Relaxed structures: P63/mcm Zr5Ge3(10-10) on Fm-3m Co2FeAl(110)

1 cell of Zr5Ge3(10-10) on 2 of Co2FeAl(110), with [0001] along [001]; the film is strained by +0.9% and −1.0% in the plane and +0.3% along its normal. The learned potential PET-MAD placed the film on the substrate, for up to three pairs of terminations. DFT then relaxed up to 6 Å on each side of the interface, with the rest of the substrate held and the rest of the film rigid, and the same atoms of each slab alone.

The interface (12 Al, 24 Co, 12 Fe, 12 Ge and 20 Zr atoms), relaxed in r2SCAN+rVV10:
80
Lattice="0 5.6437 0 -7.9814 0 0 0 0 38.4" pbc="T T F"
Al -5.986 0 7.042
Al -1.995 0 7.042
Co -3.991 1.411 7.042
Co 0 1.411 7.042
Fe -5.986 2.822 7.042
Fe -1.995 2.822 7.042
Co -3.991 4.233 7.042
Co 0 4.233 7.042
Fe -3.991 0 9.038
Fe 0 0 9.038
Co -5.986 1.411 9.038
Co -1.995 1.411 9.038
Al -3.991 2.822 9.038
Al 0 2.822 9.038
Co -5.986 4.233 9.038
Co -1.995 4.233 9.038
Al -5.986 0 11.033
Al -1.995 0 11.033
Co -3.991 1.411 11.033
Co 0 1.411 11.033
Fe -5.986 2.822 11.033
Fe -1.995 2.822 11.033
Co -3.991 4.233 11.033
Co 0 4.233 11.033
Fe -3.989 0.004 13.023
Co -5.987 1.413 13.032
Co -1.995 1.409 13.035
Al -3.988 2.82 13.027
Al -0.003 2.824 13.027
Co -5.985 4.231 13.032
Co -1.995 4.234 13.035
Fe -0.002 5.639 13.023
Al -5.986 0 15.017
Al -1.995 0 15.042
Co -3.993 1.411 15.042
Co -0.007 1.4 15.023
Fe -5.986 2.822 15.019
Fe -1.995 2.822 15.047
Co -7.979 4.233 15.042
Co -3.983 4.243 15.023
Fe -0.005 0.053 17.002
Al -0.001 2.761 16.985
Al -3.989 2.882 16.986
Fe -3.984 5.59 17.003
Co -5.971 1.397 17.063
Co -2.02 1.38 17.093
Co -6.001 4.246 17.062
Co -1.969 4.263 17.094
Ge -3.556 1.357 19.03
Ge -0.43 4.285 19.029
Zr -5.984 2.82 19.354
Zr -5.983 5.642 19.377
Zr -0.872 1.442 19.584
Zr -3.113 4.199 19.586
Ge -6.914 1.416 21.652
Zr -3.929 1.402 21.676
Ge -5.055 4.223 21.652
Zr -0.058 4.237 21.676
Zr -0.978 1.41 23.467
Zr -3.01 4.23 23.468
Zr -5.984 2.819 23.982
Zr -5.982 5.641 23.981
Ge -3.543 1.411 24.373
Ge -0.446 4.232 24.372
Ge -7.535 1.407 25.936
Ge -4.438 4.234 25.937
Zr -1.995 2.819 26.327
Zr -1.994 5.641 26.329
Zr -4.976 1.407 26.88
Zr -6.999 4.227 26.879
Zr -7.958 1.406 28.626
Zr -4.017 4.23 28.625
Ge -2.901 1.409 28.675
Ge -1.094 4.23 28.674
Zr -4.979 1.409 30.486
Zr -6.996 4.235 30.48
Zr -1.994 0 30.985
Zr -1.999 2.819 30.984
Ge -7.557 1.412 31.349
Ge -4.42 4.234 31.346

The strained slab of P63/mcm Zr5Ge3(10-10) alone (12 Ge and 20 Zr atoms), relaxed in r2SCAN+rVV10:
32
Lattice="0 5.6437 0 -7.9814 0 0 0 0 25.6" pbc="T T F"
Ge -3.571 1.409 6.59
Ge -0.409 4.23 6.59
Zr -5.982 2.818 6.986
Zr -5.98 5.64 6.987
Zr -0.99 1.407 7.482
Zr -2.991 4.229 7.48
Ge -6.903 1.408 9.285
Zr -4.001 1.407 9.324
Zr -7.96 4.229 9.324
Ge -5.06 4.228 9.285
Zr -0.972 1.408 11.091
Zr -3.01 4.23 11.092
Zr -5.981 2.817 11.628
Zr -5.978 5.639 11.627
Ge -3.54 1.41 12.018
Ge -0.443 4.231 12.018
Ge -7.532 1.406 13.581
Ge -4.435 4.232 13.582
Zr -1.992 2.818 13.973
Zr -1.99 5.64 13.975
Zr -4.973 1.406 14.525
Zr -6.996 4.226 14.524
Zr -7.954 1.405 16.271
Ge -2.898 1.407 16.32
Zr -4.013 4.228 16.271
Ge -1.09 4.228 16.319
Zr -4.976 1.408 18.131
Zr -6.993 4.234 18.125
Zr -1.996 2.818 18.63
Zr -1.99 5.642 18.63
Ge -7.553 1.411 18.994
Ge -4.417 4.232 18.991

The interface (12 Al, 24 Co, 12 Fe, 12 Ge and 20 Zr atoms), relaxed in r2SCAN+rVV10:
80
Lattice="0 5.6437 0 -7.9814 0 0 0 0 38.4" pbc="T T F"
Al -5.986 0 7.11
Al -1.995 0 7.11
Co -3.991 1.411 7.11
Co 0 1.411 7.11
Fe -5.986 2.822 7.11
Fe -1.995 2.822 7.11
Co -3.991 4.233 7.11
Co 0 4.233 7.11
Fe -3.991 0 9.105
Fe 0 0 9.105
Co -5.986 1.411 9.105
Co -1.995 1.411 9.105
Al -3.991 2.822 9.105
Al 0 2.822 9.105
Co -5.986 4.233 9.105
Co -1.995 4.233 9.105
Al -5.986 0 11.101
Al -1.995 0 11.101
Co -3.991 1.411 11.101
Co 0 1.411 11.101
Fe -5.986 2.822 11.101
Fe -1.995 2.822 11.101
Co -3.991 4.233 11.101
Co 0 4.233 11.101
Fe -3.992 0 13.096
Co -5.987 1.409 13.107
Co -1.994 1.413 13.093
Al -7.98 2.826 13.098
Al -3.993 2.816 13.091
Co -5.988 4.231 13.106
Co -1.997 4.23 13.097
Fe -7.98 5.641 13.094
Al -1.996 0.016 15.069
Co -7.964 1.405 15.095
Co -3.986 1.412 15.107
Fe -5.984 2.815 15.105
Fe -1.996 2.816 15.087
Co -4.007 4.223 15.088
Co -0.006 4.239 15.103
Al -5.987 5.639 15.102
Co -1.981 4.262 17.013
Fe -7.959 0.036 17.108
Co -2.007 1.397 17.111
Al -7.956 2.763 17.06
Al -4.011 2.888 17.118
Co -6.045 4.236 17.145
Fe -4.031 5.592 17.056
Co -5.928 1.379 17.155
Zr -3.209 1.262 19.321
Zr -1.065 4.153 19.279
Zr -6.1 2.727 19.502
Zr -6.094 5.544 19.529
Ge -0.561 1.317 19.927
Ge -3.691 4.102 20.037
Ge -4.622 1.313 21.68
Ge -7.612 4.134 21.66
Zr -2.121 2.711 22.02
Zr -2.124 5.537 22.017
Zr -7.172 1.306 22.534
Zr -5.075 4.131 22.576
Zr -4.099 1.303 24.355
Ge -1.231 1.303 24.354
Ge -3.009 4.127 24.354
Zr -0.135 4.123 24.354
Zr -7.125 1.302 26.134
Zr -5.093 4.125 26.137
Zr -2.114 2.714 26.682
Zr -2.117 5.535 26.683
Ge -4.553 1.304 27.074
Ge -7.665 4.124 27.073
Ge -0.571 1.302 28.647
Ge -3.669 4.122 28.645
Zr -6.11 2.711 28.993
Zr -6.11 5.533 28.991
Zr -3.112 1.301 29.594
Zr -1.127 4.125 29.594
Zr -7.924 1.305 31.281
Ge -5.153 1.3 31.323
Ge -7.07 4.125 31.324
Zr -4.299 4.128 31.278

The strained slab of P63/mcm Zr5Ge3(10-10) alone (12 Ge and 20 Zr atoms), relaxed in r2SCAN+rVV10:
32
Lattice="0 5.6437 0 -7.9814 0 0 0 0 25.6" pbc="T T F"
Zr -3.279 1.211 6.803
Zr -0.988 4.032 6.802
Ge -0.597 1.21 7.189
Ge -3.669 4.033 7.19
Zr -6.124 2.621 7.283
Zr -6.125 5.443 7.283
Ge -4.598 1.21 9.203
Ge -7.65 4.032 9.201
Zr -2.133 2.621 9.467
Zr -2.133 5.443 9.466
Zr -7.204 1.21 10.019
Zr -5.045 4.032 10.019
Zr -4.114 1.21 11.846
Ge -1.245 1.209 11.845
Ge -3.024 4.034 11.846
Zr -0.15 4.03 11.845
Zr -7.139 1.208 13.625
Zr -5.107 4.031 13.629
Zr -2.129 2.62 14.173
Zr -2.131 5.442 14.174
Ge -4.567 1.211 14.565
Ge -7.679 4.03 14.564
Ge -0.585 1.208 16.138
Ge -3.684 4.029 16.136
Zr -6.125 2.618 16.485
Zr -6.124 5.44 16.482
Zr -3.127 1.207 17.085
Zr -1.141 4.031 17.085
Zr -7.939 1.211 18.773
Ge -5.168 1.206 18.814
Ge -7.085 4.031 18.815
Zr -4.314 4.034 18.769

The interface (12 Al, 24 Co, 12 Fe, 12 Ge and 20 Zr atoms), relaxed in r2SCAN+rVV10:
80
Lattice="0 5.6437 0 -7.9814 0 0 0 0 38.4" pbc="T T F"
Al -5.986 0 7.075
Al -1.995 0 7.075
Co -3.991 1.411 7.075
Co 0 1.411 7.075
Fe -5.986 2.822 7.075
Fe -1.995 2.822 7.075
Co -3.991 4.233 7.075
Co 0 4.233 7.075
Fe -3.991 0 9.07
Fe 0 0 9.07
Co -5.986 1.411 9.07
Co -1.995 1.411 9.07
Al -3.991 2.822 9.07
Al 0 2.822 9.07
Co -5.986 4.233 9.07
Co -1.995 4.233 9.07
Al -5.986 0 11.066
Al -1.995 0 11.066
Co -3.991 1.411 11.066
Co 0 1.411 11.066
Fe -5.986 2.822 11.066
Fe -1.995 2.822 11.066
Co -3.991 4.233 11.066
Co 0 4.233 11.066
Co -5.986 1.409 13.044
Co -1.996 4.231 13.042
Co -1.993 1.414 13.071
Al -3.991 2.82 13.068
Al 0 2.819 13.07
Co -5.989 4.225 13.071
Fe -3.991 5.642 13.061
Fe 0 5.642 13.072
Al -5.988 0.054 15.015
Fe -5.992 2.779 15.044
Fe -1.99 2.859 15.041
Al -1.994 5.583 15.013
Co -3.978 1.404 15.082
Co -0.01 1.416 15.102
Co -7.973 4.22 15.102
Co -4.004 4.232 15.082
Co -1.984 1.391 16.844
Co -6.001 4.247 16.85
Al -3.99 2.811 17.082
Fe -7.976 5.631 17.079
Fe -3.995 5.633 17.085
Co -6.005 1.386 17.163
Al -0.009 2.811 17.203
Co -1.978 4.261 17.161
Ge -4.848 1.313 19.224
Zr -1.904 1.341 19.171
Zr -6.055 4.152 19.178
Ge -3.117 4.221 19.228
Zr -6.958 1.347 20.929
Zr -1.005 4.185 20.929
Zr -3.979 2.769 21.452
Zr -3.987 5.591 21.488
Ge -1.543 1.357 21.901
Ge -6.421 4.173 21.903
Ge -5.535 1.363 23.439
Ge -2.429 4.174 23.439
Zr -7.974 2.767 23.844
Zr -7.972 5.589 23.843
Zr -2.967 1.355 24.384
Zr -4.997 4.174 24.383
Zr -5.989 1.355 26.166
Ge -0.881 1.359 26.167
Ge -7.084 4.178 26.167
Zr -1.971 4.179 26.167
Zr -2.955 1.359 27.923
Zr -5.007 4.178 27.919
Zr -7.972 2.768 28.53
Zr -7.971 5.589 28.529
Ge -5.495 1.357 28.838
Ge -2.468 4.184 28.837
Ge -1.547 1.361 30.549
Ge -6.411 4.181 30.548
Zr -3.98 2.768 30.828
Zr -3.983 5.594 30.831
Zr -6.898 1.357 31.225
Zr -1.065 4.183 31.222

The strained slab of P63/mcm Zr5Ge3(10-10) alone (12 Ge and 20 Zr atoms), relaxed in r2SCAN+rVV10:
32
Lattice="0 5.6437 0 -7.9814 0 0 0 0 25.6" pbc="T T F"
Ge -4.88 1.196 6.759
Zr -2.102 1.196 6.841
Zr -5.89 4.018 6.841
Ge -3.112 4.018 6.759
Zr -6.97 1.197 8.5
Zr -1.022 4.018 8.5
Zr -3.996 2.607 9.096
Zr -3.996 5.429 9.096
Ge -1.544 1.197 9.473
Ge -6.448 4.019 9.473
Ge -5.551 1.195 11.034
Ge -2.44 4.018 11.035
Zr -0.005 2.608 11.431
Zr -0.005 5.43 11.432
Zr -2.981 1.197 11.975
Zr -5.011 4.015 11.974
Zr -6.003 1.197 13.757
Ge -0.895 1.201 13.758
Ge -7.098 4.02 13.758
Zr -1.985 4.021 13.758
Zr -2.969 1.2 15.514
Zr -5.021 4.02 15.509
Zr -0.005 2.609 16.121
Zr -0.004 5.431 16.119
Ge -5.509 1.199 16.429
Ge -2.482 4.026 16.428
Ge -1.561 1.203 18.14
Ge -6.426 4.022 18.139
Zr -3.994 2.61 18.419
Zr -3.997 5.436 18.422
Zr -6.912 1.199 18.816
Zr -1.079 4.025 18.813
